Relaxed crystal structures

LiIn5O8 (F-43m), relaxed in HSE06:
{"group": "F-43m", "cell": {"a": 9.023}, "sites": [["Li", "4a", 0, 0, 0], ["In", "4c", 0.25, 0.25, 0.25], ["In", "16e", 0.6283, 0.6283, 0.6283], ["O", "16e", 0.3839, 0.3839, 0.3839], ["O", "16e", 0.8663, 0.8663, 0.8663]]}

LiTl5O8 (F-43m), relaxed in HSE06:
{"group": "F-43m", "cell": {"a": 9.371}, "sites": [["Li", "4a", 0, 0, 0], ["Tl", "4c", 0.25, 0.25, 0.25], ["Tl", "16e", 0.6285, 0.6285, 0.6285], ["O", "16e", 0.3839, 0.3839, 0.3839], ["O", "16e", 0.8675, 0.8675, 0.8675]]}

AgIn5S8 (F-43m), relaxed in HSE06:
{"group": "F-43m", "cell": {"a": 10.875}, "sites": [["Ag", "4a", 0, 0, 0], ["In", "4c", 0.25, 0.25, 0.25], ["In", "16e", 0.631, 0.631, 0.631], ["S", "16e", 0.3841, 0.3841, 0.3841], ["S", "16e", 0.8669, 0.8669, 0.8669]]}

CuIn5S8 (F-43m), relaxed in HSE06:
{"group": "F-43m", "cell": {"a": 10.737}, "sites": [["Cu", "4a", 0, 0, 0], ["In", "4c", 0.25, 0.25, 0.25], ["In", "16e", 0.6313, 0.6313, 0.6313], ["S", "16e", 0.3841, 0.3841, 0.3841], ["S", "16e", 0.8717, 0.8717, 0.8717]]}

LiIn5S8 (F-43m), relaxed in HSE06:
{"group": "F-43m", "cell": {"a": 10.798}, "sites": [["Li", "4a", 0, 0, 0], ["In", "4c", 0.25, 0.25, 0.25], ["In", "16e", 0.6314, 0.6314, 0.6314], ["S", "16e", 0.3841, 0.3841, 0.3841], ["S", "16e", 0.8694, 0.8694, 0.8694]]}
